Relaxed structures: Fm-3m PrH2(111) on I4/mmm Sr2ZnN2(110)

8 cells of PrH2(111) on 3 of Sr2ZnN2(110), with [1-21] along [1-1-1]; the film is strained by +2.8% and −4.8% in the plane and +0.4% along its normal. The learned potential PET-MAD placed the film on the substrate, for up to three pairs of terminations. DFT then relaxed up to 6 Å on each side of the interface, with the rest of the substrate held and the rest of the film rigid, and the same atoms of each slab alone.

The interface (64 H, 54 N, 32 Pr, 54 Sr and 27 Zn atoms), relaxed in r2SCAN+rVV10:
231
Lattice="2.7161 6.3919 0 -13.5807 6.3919 0 0 0 50.4" pbc="T T F"
Sr -2.716 2.091 7.529
Sr -5.431 4.302 7.529
Sr 0.002 4.302 7.529
Zn -8.152 6.39 7.469
Zn -2.72 6.39 7.469
Zn 2.713 6.39 7.469
Sr -10.864 8.483 7.529
Sr -5.432 8.483 7.529
Sr -8.147 10.694 7.529
N -0.002 1.817 7.579
N -8.16 4.569 7.58
N -2.728 4.569 7.58
N -8.151 8.209 7.579
N -2.718 8.209 7.579
N -10.876 10.961 7.58
N -2.718 1.82 10.172
Sr -0.001 2.016 10.211
Sr -8.15 4.378 10.212
Sr -2.718 4.378 10.212
N -5.438 4.57 10.174
N -0.006 4.57 10.174
Zn -10.866 6.391 10.171
Zn -5.434 6.391 10.171
Zn -0.001 6.392 10.171
N -10.867 8.212 10.172
N -5.434 8.212 10.172
Sr -8.149 8.408 10.211
Sr -2.717 8.408 10.211
Sr -10.866 10.77 10.212
N -8.154 10.962 10.174
Zn 0 0 12.906
N 0 1.826 12.906
Sr -2.716 2.022 12.906
Sr -5.432 4.37 12.906
Sr 0 4.37 12.906
N -8.148 4.566 12.906
N -2.716 4.566 12.906
Zn -8.148 6.392 12.906
Zn -2.716 6.392 12.906
N -8.148 8.218 12.906
N -2.716 8.218 12.906
Sr -10.865 8.414 12.906
Sr -5.432 8.414 12.906
Sr -8.148 10.761 12.906
N -10.865 10.958 12.906
N -2.716 1.826 15.622
Sr 0 2.022 15.622
Sr -8.148 4.37 15.622
Sr -2.716 4.37 15.622
N -5.432 4.566 15.622
N 0 4.566 15.622
Zn -10.865 6.392 15.622
Zn -5.432 6.392 15.622
Zn 0 6.392 15.622
N -10.865 8.218 15.622
N -5.432 8.218 15.622
Sr -8.148 8.414 15.622
Sr -2.716 8.414 15.622
Sr -10.865 10.761 15.622
N -8.148 10.958 15.622
Zn 0 0 18.338
N 0 1.826 18.338
Sr -2.716 2.022 18.338
Sr -5.432 4.37 18.338
Sr 0 4.37 18.338
N -8.148 4.566 18.338
N -2.716 4.566 18.338
Zn -8.148 6.392 18.338
Zn -2.716 6.392 18.338
N -8.148 8.218 18.338
N -2.716 8.218 18.338
Sr -10.865 8.414 18.338
Sr -5.432 8.414 18.338
Sr -8.148 10.761 18.338
N -10.865 10.958 18.338
N -2.716 1.826 21.054
Sr 0 2.022 21.054
Sr -8.148 4.37 21.054
Sr -2.716 4.37 21.054
N -5.432 4.566 21.054
N 0 4.566 21.054
Zn -10.865 6.392 21.054
Zn -5.432 6.392 21.054
Zn 0 6.392 21.054
N -10.865 8.218 21.054
N -5.432 8.218 21.054
Sr -8.148 8.414 21.054
Sr -2.716 8.414 21.054
Sr -10.865 10.761 21.054
N -8.148 10.958 21.054
Zn 0 0 23.77
N 0 1.826 23.77
Sr -2.716 2.022 23.77
Sr -5.432 4.37 23.77
Sr 0 4.37 23.77
N -8.148 4.566 23.77
N -2.716 4.566 23.77
Zn -8.148 6.392 23.77
Zn -2.716 6.392 23.77
N -8.148 8.218 23.77
N -2.716 8.218 23.77
Sr -10.865 8.414 23.77
Sr -5.432 8.414 23.77
Sr -8.148 10.761 23.77
N -10.865 10.958 23.77
Sr -2.683 4.468 26.435
N -5.41 4.622 26.436
Zn -5.406 6.444 26.43
N -2.725 1.87 26.459
Sr 0.006 1.98 26.456
Sr -8.145 4.43 26.498
N 0.009 4.589 26.471
Zn -10.865 6.363 26.47
Zn 0.019 6.425 26.488
N -10.866 8.188 26.474
N -5.395 8.262 26.489
Sr -8.139 8.391 26.517
Sr -2.685 8.46 26.498
Sr -10.855 10.742 26.483
N -8.143 10.931 26.497
Sr -2.647 2.226 29.038
Sr 0.044 4.32 29.061
Sr -5.339 4.598 29.058
Sr -10.891 8.291 29.103
Sr -5.343 8.517 29.104
Sr -8.174 10.738 29.141
N -0.131 1.663 29.156
N -2.581 4.857 29.205
N -10.926 10.741 29.204
Zn -10.923 12.605 29.242
N -8.064 4.563 29.305
N -8.136 8.311 29.307
Zn -8.084 6.437 29.427
N -2.56 8.561 29.395
Zn -2.554 6.687 29.487
H 0.825 5.578 31.204
H -9.019 6.377 31.291
H -2.13 2.999 31.39
H -11.927 8.003 31.412
H -5.44 4.712 31.467
H -5.713 8.649 31.458
H -8.96 10.52 31.458
H -2.506 6.96 31.635
Pr -0.733 1.285 32
Pr -4.389 2.645 32.039
Pr -7.712 4.513 31.952
Pr -7.975 8.38 31.964
Pr -11.248 10.26 32.022
Pr -1.305 5.164 32.171
Pr -4.647 6.752 32.375
Pr -11.001 6.144 32.484
H 0.108 3.35 32.819
H -6.895 6.513 32.944
H -0.288 7.275 32.859
H -10.122 8.314 32.947
H -3.826 8.933 32.938
H -7.104 10.502 32.929
H -3.479 4.764 32.958
H -10.511 12.228 32.98
H -0.892 1.244 34.454
H -4.307 2.777 34.461
H -7.682 4.395 34.487
H -1.241 5.181 34.499
H -7.998 8.43 34.493
H -11.391 10.062 34.463
H -4.685 6.782 34.626
H -11.073 6.056 34.705
Pr -0.005 3.289 35.289
Pr -6.903 6.493 35.328
Pr -0.377 7.301 35.304
Pr -3.768 8.917 35.342
Pr -7.15 10.479 35.333
Pr -3.442 4.864 35.354
Pr -10.186 8.191 35.353
Pr -10.595 12.129 35.351
H -2.211 2.984 36.16
H -5.651 4.605 36.18
H 0.797 5.403 36.175
H -9.073 6.222 36.202
H -2.58 6.978 36.173
H -12.404 7.824 36.19
H -5.976 8.59 36.181
H -9.356 10.254 36.193
H -0.068 3.289 37.685
H -3.463 4.887 37.685
H -6.858 6.485 37.685
H -0.407 7.284 37.685
H -10.253 8.083 37.685
H -3.803 8.882 37.685
H -7.198 10.48 37.685
H -10.593 12.078 37.685
Pr -2.279 2.974 38.564
Pr -5.674 4.572 38.564
Pr 0.777 5.371 38.564
Pr -9.069 6.17 38.564
Pr -2.618 6.969 38.564
Pr -12.464 7.768 38.564
Pr -6.013 8.567 38.564
Pr -9.409 10.165 38.564
H -1.083 1.075 39.465
H -4.478 2.673 39.465
H -7.873 4.271 39.465
H -1.422 5.07 39.465
H -11.268 5.869 39.465
H -4.818 6.668 39.465
H -8.213 8.266 39.465
H -11.608 9.864 39.465
H -2.306 2.965 40.998
H -5.701 4.563 40.998
H 0.75 5.362 40.998
H -9.096 6.161 40.998
H -2.645 6.96 40.998
H -12.491 7.758 40.998
H -6.04 8.557 40.998
H -9.435 10.155 40.998
Pr -1.107 1.061 41.801
Pr -4.502 2.659 41.801
Pr -7.897 4.257 41.801
Pr -1.446 5.056 41.801
Pr -11.292 5.855 41.801
Pr -4.841 6.654 41.801
Pr -8.237 8.252 41.801
Pr -11.632 9.85 41.801
H -0.252 3.159 42.775
H -3.647 4.757 42.775
H -7.042 6.355 42.775
H -0.591 7.154 42.775
H -10.437 7.953 42.775
H -3.986 8.752 42.775
H -7.381 10.35 42.775
H -10.777 11.948 42.775

The strained slab of Fm-3m PrH2(111) alone (64 H and 32 Pr atoms), relaxed in r2SCAN+rVV10:
96
Lattice="2.7161 6.3919 0 -13.5807 6.3919 0 0 0 25.6" pbc="T T F"
H -2.003 3.232 7.116
H -5.399 4.83 7.116
H 1.052 5.629 7.116
H -8.794 6.428 7.116
H -2.343 7.227 7.117
H -12.189 8.026 7.116
H -5.738 8.825 7.116
H -9.133 10.423 7.116
Pr -0.801 1.34 8.077
Pr -4.197 2.938 8.077
Pr -7.592 4.536 8.077
Pr -1.141 5.335 8.077
Pr -10.987 6.134 8.077
Pr -4.536 6.933 8.077
Pr -7.931 8.531 8.077
Pr -11.327 10.129 8.077
H 0.05 3.429 8.801
H -3.345 5.027 8.801
H -6.74 6.625 8.801
H -0.289 7.424 8.801
H -10.135 8.223 8.801
H -3.684 9.022 8.801
H -7.079 10.62 8.801
H -10.475 12.218 8.801
H -0.836 1.313 10.371
H -4.231 2.911 10.371
H -7.627 4.509 10.37
H -1.176 5.308 10.371
H -11.022 6.107 10.371
H -4.571 6.906 10.37
H -7.966 8.504 10.37
H -11.361 10.102 10.371
Pr 0.016 3.406 11.217
Pr -3.38 5.004 11.217
Pr -6.775 6.602 11.217
Pr -0.324 7.401 11.217
Pr -10.17 8.2 11.217
Pr -3.719 8.999 11.217
Pr -7.114 10.597 11.217
Pr -10.509 12.195 11.217
H -2.183 3.107 12.061
H -5.578 4.704 12.061
H 0.873 5.503 12.061
H -8.973 6.302 12.061
H -2.523 7.101 12.061
H -12.369 7.9 12.061
H -5.918 8.699 12.061
H -9.313 10.297 12.061
H 0.004 3.389 13.572
H -3.391 4.987 13.572
H -6.786 6.585 13.572
H -0.335 7.384 13.572
H -10.181 8.183 13.572
H -3.731 8.982 13.572
H -7.126 10.58 13.572
H -10.521 12.178 13.572
Pr -2.207 3.075 14.451
Pr -5.602 4.673 14.451
Pr 0.849 5.472 14.451
Pr -8.997 6.271 14.451
Pr -2.546 7.07 14.451
Pr -12.392 7.869 14.451
Pr -5.941 8.668 14.451
Pr -9.336 10.266 14.451
H -1.011 1.176 15.351
H -4.406 2.774 15.351
H -7.801 4.372 15.351
H -1.35 5.171 15.351
H -11.196 5.97 15.351
H -4.746 6.769 15.351
H -8.141 8.367 15.351
H -11.536 9.965 15.351
H -2.233 3.065 16.885
H -5.629 4.663 16.885
H 0.822 5.462 16.885
H -9.024 6.261 16.885
H -2.573 7.06 16.885
H -12.419 7.859 16.885
H -5.968 8.658 16.885
H -9.363 10.256 16.885
Pr -1.035 1.161 17.687
Pr -4.43 2.759 17.687
Pr -7.825 4.357 17.687
Pr -1.374 5.156 17.687
Pr -11.22 5.955 17.687
Pr -4.769 6.754 17.687
Pr -8.165 8.352 17.687
Pr -11.56 9.95 17.687
H -0.18 3.26 18.662
H -3.575 4.858 18.662
H -6.97 6.455 18.662
H -0.519 7.254 18.662
H -10.365 8.053 18.662
H -3.914 8.852 18.662
H -7.309 10.45 18.662
H -10.705 12.048 18.662
